Relaxed structures from a DFT study of the Σ13 (31-40)[0001] symmetric tilt grain boundary in hcp Hf

They can include metastable forms and reference structures, such as a clean host or a free molecule. Learned potentials proposed many of the starting structures, and made any amorphous part.

One form of the boundary (Hf68), relaxed in r2SCAN:
68
Lattice="5.0465 0 0 0 11.5323 0 0 0 26.3628" pbc="T T T"
Hf 1.262 11.528 0.173
Hf 3.785 1.739 0.825
Hf 1.262 8.447 1.085
Hf 1.262 5.339 1.529
Hf 3.785 10.219 1.464
Hf 1.262 2.335 2.622
Hf 3.785 7.014 2.694
Hf 3.785 4.017 2.839
Hf 1.262 10.844 3.075
Hf 3.785 1.048 4.287
Hf 1.262 5.2 4.361
Hf 1.262 8.113 4.438
Hf 3.785 9.601 4.465
Hf 1.262 2.347 5.839
Hf 3.785 3.835 5.812
Hf 1.262 10.966 5.915
Hf 3.785 6.814 5.99
Hf 1.262 5.078 7.201
Hf 3.785 9.783 7.437
Hf 3.785 1.248 7.582
Hf 1.262 8.101 7.655
Hf 1.262 11.106 8.747
Hf 3.785 4.453 8.813
Hf 1.262 2.681 9.192
Hf 3.785 7.505 9.452
Hf 1.262 5.762 10.104
Hf 3.785 10.669 10.387
Hf 1.262 8.877 10.856
Hf 3.785 2.204 10.991
Hf 1.262 0.457 11.645
Hf 3.785 5.309 11.813
Hf 1.262 3.562 12.467
Hf 3.785 8.422 12.602
Hf 1.262 6.63 13.071
Hf 3.785 0.004 13.355
Hf 1.262 9.793 14.006
Hf 3.785 3.086 14.266
Hf 1.262 1.314 14.645
Hf 3.785 6.193 14.711
Hf 3.785 9.197 15.803
Hf 1.262 4.519 15.876
Hf 1.262 7.515 16.021
Hf 3.785 0.688 16.257
Hf 3.785 6.332 17.543
Hf 1.262 10.484 17.468
Hf 1.262 1.931 17.647
Hf 3.785 3.42 17.619
Hf 1.262 7.698 18.993
Hf 3.785 9.186 19.02
Hf 3.785 0.566 19.097
Hf 1.262 4.718 19.171
Hf 3.785 6.454 20.383
Hf 1.262 1.749 20.619
Hf 3.785 3.431 20.836
Hf 1.262 10.285 20.764
Hf 3.785 0.427 21.929
Hf 1.262 7.08 21.995
Hf 3.785 8.852 22.373
Hf 1.262 4.027 22.633
Hf 3.785 5.77 23.285
Hf 1.262 0.863 23.568
Hf 3.785 2.656 24.037
Hf 1.262 9.328 24.172
Hf 3.785 11.075 24.827
Hf 1.262 6.223 24.994
Hf 3.785 7.97 25.648
Hf 1.262 3.11 25.784
Hf 3.785 4.903 26.253

One form of the boundary (Hf64), relaxed in r2SCAN:
64
Lattice="5.0465 0 0 0 11.5323 0 0 0 24.7338" pbc="T T T"
Hf 0 4.949 0.097
Hf 2.523 0.098 0.462
Hf 0 1.782 1.221
Hf 2.523 8.507 1.196
Hf 0 10.262 1.827
Hf 2.523 5.397 1.939
Hf 0 7.152 2.461
Hf 2.523 2.206 2.985
Hf 0 4.053 3.207
Hf 2.523 10.75 3.612
Hf 2.523 7.636 4.193
Hf 0 0.962 4.37
Hf 0 9.369 4.832
Hf 2.523 4.494 4.966
Hf 0 6.25 5.436
Hf 2.523 1.446 6.393
Hf 0 3.409 6.358
Hf 2.523 9.797 6.593
Hf 2.523 6.639 7.02
Hf 0 11.374 7.474
Hf 0 8.411 7.697
Hf 2.523 3.982 8.169
Hf 0 2.44 8.972
Hf 0 5.738 9.119
Hf 2.523 10.803 9.449
Hf 2.523 7.769 9.452
Hf 2.523 2.085 10.617
Hf 0 8.975 10.612
Hf 0 0.43 11.108
Hf 2.523 5.225 11.168
Hf 0 3.525 11.778
Hf 2.523 8.478 12.311
Hf 0 6.584 12.464
Hf 2.523 11.434 12.829
Hf 2.523 3.026 13.563
Hf 0 9.751 13.588
Hf 0 1.271 14.194
Hf 2.523 6.136 14.306
Hf 0 4.381 14.827
Hf 2.523 9.326 15.352
Hf 0 7.48 15.574
Hf 2.523 0.782 15.979
Hf 2.523 3.896 16.56
Hf 0 10.571 16.737
Hf 0 2.163 17.199
Hf 2.523 7.038 17.333
Hf 0 5.282 17.803
Hf 0 8.123 18.725
Hf 2.523 10.086 18.76
Hf 2.523 1.736 18.96
Hf 2.523 4.893 19.387
Hf 0 0.158 19.841
Hf 0 3.121 20.064
Hf 2.523 7.55 20.536
Hf 0 9.093 21.339
Hf 0 5.794 21.486
Hf 2.523 0.729 21.816
Hf 2.523 3.763 21.819
Hf 0 2.557 22.979
Hf 2.523 9.448 22.984
Hf 2.523 6.307 23.535
Hf 0 11.103 23.475
Hf 0 8.008 24.145
Hf 2.523 3.054 24.678

One form of the boundary (Hf68), relaxed in r2SCAN:
68
Lattice="5.0465 0 0 0 11.5323 0 0 0 26.4563" pbc="T T T"
Hf 0 5.365 0.213
Hf 2.523 0.401 0.6
Hf 0 2.193 1.011
Hf 2.523 8.877 1.301
Hf 2.523 5.82 1.986
Hf 0 10.659 1.957
Hf 0 7.564 2.573
Hf 2.523 2.622 2.76
Hf 0 4.398 3.202
Hf 2.523 11.1 3.896
Hf 0 1.494 4.147
Hf 2.523 8.02 4.377
Hf 2.523 4.823 4.882
Hf 0 9.662 5.111
Hf 0 6.59 5.369
Hf 2.523 2.013 5.881
Hf 0 3.911 6.817
Hf 0 0.631 6.893
Hf 2.523 6.398 7.148
Hf 2.523 9.677 7.225
Hf 0 7.779 8.16
Hf 2.523 0.823 8.672
Hf 2.523 3.896 8.931
Hf 0 10.59 9.16
Hf 0 2.254 9.664
Hf 2.523 7.26 9.894
Hf 0 5.334 10.146
Hf 2.523 10.164 10.839
Hf 0 8.388 11.281
Hf 2.523 1.798 11.468
Hf 0 0.054 12.055
Hf 2.523 4.893 12.085
Hf 0 3.111 12.74
Hf 2.523 7.959 13.03
Hf 0 6.168 13.441
Hf 2.523 11.131 13.828
Hf 0 9.34 14.239
Hf 2.523 2.655 14.529
Hf 0 0.873 15.185
Hf 2.523 5.712 15.214
Hf 0 3.968 15.801
Hf 2.523 8.91 15.988
Hf 0 7.134 16.43
Hf 2.523 0.432 17.124
Hf 0 10.038 17.376
Hf 2.523 3.512 17.605
Hf 2.523 6.709 18.11
Hf 0 1.87 18.339
Hf 0 4.943 18.598
Hf 2.523 9.519 19.109
Hf 0 7.621 20.045
Hf 0 10.901 20.121
Hf 2.523 5.135 20.377
Hf 2.523 1.855 20.453
Hf 0 3.753 21.389
Hf 2.523 10.709 21.9
Hf 2.523 7.636 22.159
Hf 0 0.943 22.388
Hf 0 9.279 22.892
Hf 2.523 4.272 23.122
Hf 0 6.199 23.374
Hf 2.523 1.368 24.067
Hf 0 3.144 24.509
Hf 2.523 9.734 24.696
Hf 2.523 6.64 25.313
Hf 0 11.478 25.283
Hf 0 8.422 25.968
Hf 2.523 3.574 26.258

The cleaved cell (Hf68, net moment 3.8 μB), relaxed in r2SCAN:
68
Lattice="5.0465 0 0 0 11.5323 0 0 0 39.3628" pbc="T T F"
Hf 1.265 10.812 6.603
Hf 1.265 2.418 7.218
Hf 3.789 7.864 7.339
Hf 1.265 5.71 7.882
Hf 3.789 10.662 8.246
Hf 1.265 8.86 8.688
Hf 3.789 2.231 8.865
Hf 1.265 0.465 9.385
Hf 3.789 5.359 9.487
Hf 1.265 3.562 10.03
Hf 3.789 8.414 10.403
Hf 1.265 6.582 10.863
Hf 3.789 0.003 11.171
Hf 1.265 9.729 11.689
Hf 3.789 3.108 11.845
Hf 1.265 1.322 12.458
Hf 3.789 6.175 12.64
Hf 1.265 4.404 13.194
Hf 3.789 9.297 13.471
Hf 1.265 7.508 13.944
Hf 3.789 0.886 14.231
Hf 1.265 10.628 14.742
Hf 3.789 3.972 14.975
Hf 1.265 2.198 15.523
Hf 3.789 7.077 15.745
Hf 1.265 5.3 16.262
Hf 3.789 10.191 16.535
Hf 1.265 8.407 17.026
Hf 3.789 1.756 17.305
Hf 1.265 11.51 17.816
Hf 3.789 4.852 18.052
Hf 1.265 3.083 18.589
Hf 3.789 7.959 18.826
Hf 1.265 6.181 19.331
Hf 3.789 11.067 19.612
Hf 1.265 9.287 20.108
Hf 3.789 2.638 20.376
Hf 1.265 0.865 20.891
Hf 3.789 5.735 21.117
Hf 1.265 3.966 21.664
Hf 3.789 8.842 21.91
Hf 1.265 7.053 22.398
Hf 3.789 0.419 22.688
Hf 1.265 10.173 23.187
Hf 3.789 3.521 23.45
Hf 1.265 1.749 23.976
Hf 3.789 6.609 24.175
Hf 1.265 4.843 24.765
Hf 3.789 9.734 24.987
Hf 1.265 7.937 25.447
Hf 3.789 1.313 25.761
Hf 1.265 11.074 26.286
Hf 3.789 4.396 26.556
Hf 1.265 2.616 27.096
Hf 3.789 7.495 27.17
Hf 1.265 5.76 27.89
Hf 3.789 10.661 28.079
Hf 1.265 8.804 28.447
Hf 3.789 2.137 28.906
Hf 1.265 0.389 29.451
Hf 3.789 5.248 29.64
Hf 1.265 3.518 30.059
Hf 3.789 8.372 30.071
Hf 1.265 6.65 31.014
Hf 3.789 11.393 31.189
Hf 1.265 9.557 31.454
Hf 3.789 3.173 31.678
Hf 3.789 8.456 32.759

The cleaved cell (Hf68, net moment 2.1 μB), relaxed in r2SCAN:
68
Lattice="5.0465 0 0 0 11.5323 0 0 0 39.3628" pbc="T T F"
Hf 3.788 2.487 6.885
Hf 1.265 0.501 7.378
Hf 3.788 5.389 7.517
Hf 1.265 3.694 7.988
Hf 3.788 8.792 8.205
Hf 1.265 6.877 8.735
Hf 3.788 0.186 9.059
Hf 1.265 10.007 9.513
Hf 3.788 3.36 9.791
Hf 1.265 1.567 10.246
Hf 3.788 6.476 10.421
Hf 1.265 4.679 11.004
Hf 3.788 9.502 11.252
Hf 1.265 7.73 11.805
Hf 3.788 1.102 12.05
Hf 1.265 10.847 12.533
Hf 3.788 4.233 12.798
Hf 1.265 2.443 13.312
Hf 3.788 7.314 13.587
Hf 1.265 5.536 14.096
Hf 3.788 10.404 14.316
Hf 1.265 8.651 14.899
Hf 3.788 2.003 15.115
Hf 1.265 0.196 15.596
Hf 3.788 5.095 15.875
Hf 1.265 3.332 16.422
Hf 3.788 8.209 16.698
Hf 1.265 6.415 17.167
Hf 3.788 11.274 17.354
Hf 1.265 9.555 18.076
Hf 3.788 2.883 18.188
Hf 1.265 1.073 18.596
Hf 3.788 5.962 18.915
Hf 1.265 4.247 19.563
Hf 3.788 9.074 19.881
Hf 3.788 0.63 20.249
Hf 1.265 7.284 20.193
Hf 3.788 3.638 21.34
Hf 1.265 10.498 21.464
Hf 1.265 1.959 21.552
Hf 3.788 6.66 21.837
Hf 1.265 4.925 23.008
Hf 3.788 0.755 23.079
Hf 1.265 7.896 23.233
Hf 3.788 9.379 23.214
Hf 1.265 2.139 24.524
Hf 3.788 3.635 24.524
Hf 3.788 6.54 24.721
Hf 1.265 10.694 24.751
Hf 3.788 0.916 25.91
Hf 1.265 7.735 26.215
Hf 1.265 4.753 26.26
Hf 3.788 9.403 26.435
Hf 1.265 1.538 27.537
Hf 3.788 6.477 27.598
Hf 3.788 3.361 27.823
Hf 1.265 9.983 28.185
Hf 3.788 0.199 28.813
Hf 1.265 6.97 29.308
Hf 1.265 3.907 29.624
Hf 3.788 8.774 29.731
Hf 1.265 0.695 30.443
Hf 3.788 5.575 30.419
Hf 3.788 2.517 30.813
Hf 1.265 9.201 31.27
Hf 3.788 11.321 31.871
Hf 1.265 5.651 32.001
Hf 1.265 2.654 32.478

The cleaved cell (Hf68, net moment 2.7 μB), relaxed in r2SCAN under constraints:
68
Lattice="5.0465 0 0 0 11.5323 0 0 0 39.3628" pbc="T T F"
Hf 1.262 0.648 6.825
Hf 1.262 3.773 7.429
Hf 3.785 9.229 7.549
Hf 1.262 7.076 8.103
Hf 3.785 0.492 8.468
Hf 1.262 10.22 8.901
Hf 3.785 3.59 9.069
Hf 1.262 1.831 9.609
Hf 3.785 6.722 9.701
Hf 1.262 4.917 10.236
Hf 3.785 9.769 10.609
Hf 1.262 7.941 11.088
Hf 3.785 1.362 11.392
Hf 1.262 11.083 11.9
Hf 3.785 4.462 12.041
Hf 1.262 2.682 12.701
Hf 3.785 7.536 12.857
Hf 1.262 5.748 13.402
Hf 3.785 10.647 13.667
Hf 1.262 8.875 14.187
Hf 3.785 2.245 14.468
Hf 1.262 0.435 14.954
Hf 3.785 5.309 15.159
Hf 1.262 3.562 15.813
Hf 3.785 8.422 15.948
Hf 1.262 6.63 16.417
Hf 3.785 0.004 16.701
Hf 1.262 9.793 17.353
Hf 3.785 3.086 17.612
Hf 1.262 1.314 17.991
Hf 3.785 6.193 18.057
Hf 3.785 9.197 19.149
Hf 1.262 4.519 19.222
Hf 1.262 7.515 19.367
Hf 3.785 0.688 19.603
Hf 1.262 10.484 20.814
Hf 3.785 6.332 20.889
Hf 1.262 1.931 20.993
Hf 3.785 3.42 20.965
Hf 1.262 7.698 22.339
Hf 3.785 0.566 22.443
Hf 3.785 9.186 22.366
Hf 1.262 4.718 22.517
Hf 3.785 6.454 23.729
Hf 1.262 1.749 23.965
Hf 1.262 10.285 24.11
Hf 3.785 3.431 24.182
Hf 3.785 0.427 25.275
Hf 1.262 7.08 25.341
Hf 3.785 8.852 25.72
Hf 1.262 4.027 25.979
Hf 3.785 5.77 26.631
Hf 1.262 0.863 26.914
Hf 3.785 2.656 27.383
Hf 1.262 9.328 27.519
Hf 3.785 11.075 28.173
Hf 1.262 6.237 28.39
Hf 3.785 8.05 28.943
Hf 1.262 3.145 29.127
Hf 3.785 4.92 29.631
Hf 1.262 0.042 29.903
Hf 3.785 1.77 30.364
Hf 1.262 8.462 30.624
Hf 3.785 10.345 31.219
Hf 1.262 5.278 31.41
Hf 3.785 6.986 31.863
Hf 1.262 2.096 32.026
Hf 3.785 4.076 32.538

The cleaved cell (Hf68, net moment 2.7 μB), relaxed in r2SCAN under constraints:
68
Lattice="5.0465 0 0 0 11.5323 0 0 0 39.3628" pbc="T T F"
Hf 3.785 9.843 6.825
Hf 1.262 7.862 7.336
Hf 3.785 1.22 7.499
Hf 1.262 11.044 7.953
Hf 3.785 4.578 8.144
Hf 1.262 2.696 8.739
Hf 3.785 7.536 8.999
Hf 1.262 5.809 9.46
Hf 3.785 10.686 9.731
Hf 1.262 8.911 10.236
Hf 3.785 2.284 10.42
Hf 1.262 0.47 10.973
Hf 3.785 5.309 11.19
Hf 1.262 3.562 11.844
Hf 3.785 8.422 11.98
Hf 1.262 6.63 12.448
Hf 3.785 0.004 12.732
Hf 1.262 9.793 13.384
Hf 3.785 3.086 13.643
Hf 1.262 1.314 14.022
Hf 3.785 6.193 14.088
Hf 3.785 9.197 15.181
Hf 1.262 4.519 15.253
Hf 1.262 7.515 15.398
Hf 3.785 0.688 15.634
Hf 1.262 10.484 16.845
Hf 3.785 6.332 16.92
Hf 1.262 1.931 17.024
Hf 3.785 3.42 16.997
Hf 1.262 7.698 18.37
Hf 3.785 9.186 18.397
Hf 3.785 0.566 18.474
Hf 1.262 4.718 18.549
Hf 3.785 6.454 19.76
Hf 1.262 1.749 19.996
Hf 1.262 10.285 20.141
Hf 3.785 3.431 20.214
Hf 3.785 0.427 21.306
Hf 1.262 7.08 21.372
Hf 3.785 8.852 21.751
Hf 1.262 4.027 22.01
Hf 3.785 5.77 22.662
Hf 1.262 0.863 22.946
Hf 3.785 2.656 23.414
Hf 1.262 9.328 23.55
Hf 3.785 11.075 24.204
Hf 1.262 6.201 24.409
Hf 3.785 8.012 24.895
Hf 1.262 3.109 25.176
Hf 3.785 4.881 25.696
Hf 1.262 11.515 25.961
Hf 3.785 1.77 26.506
Hf 1.262 8.448 26.662
Hf 3.785 10.228 27.322
Hf 1.262 5.316 27.463
Hf 3.785 7.128 27.971
Hf 1.262 2.175 28.275
Hf 3.785 4.003 28.754
Hf 1.262 10.683 29.127
Hf 3.785 0.956 29.662
Hf 1.262 7.597 29.754
Hf 3.785 9.356 30.294
Hf 1.262 4.454 30.462
Hf 3.785 6.258 30.895
Hf 1.262 1.309 31.26
Hf 3.785 3.463 31.814
Hf 1.262 9.54 31.934
Hf 1.262 6.415 32.538
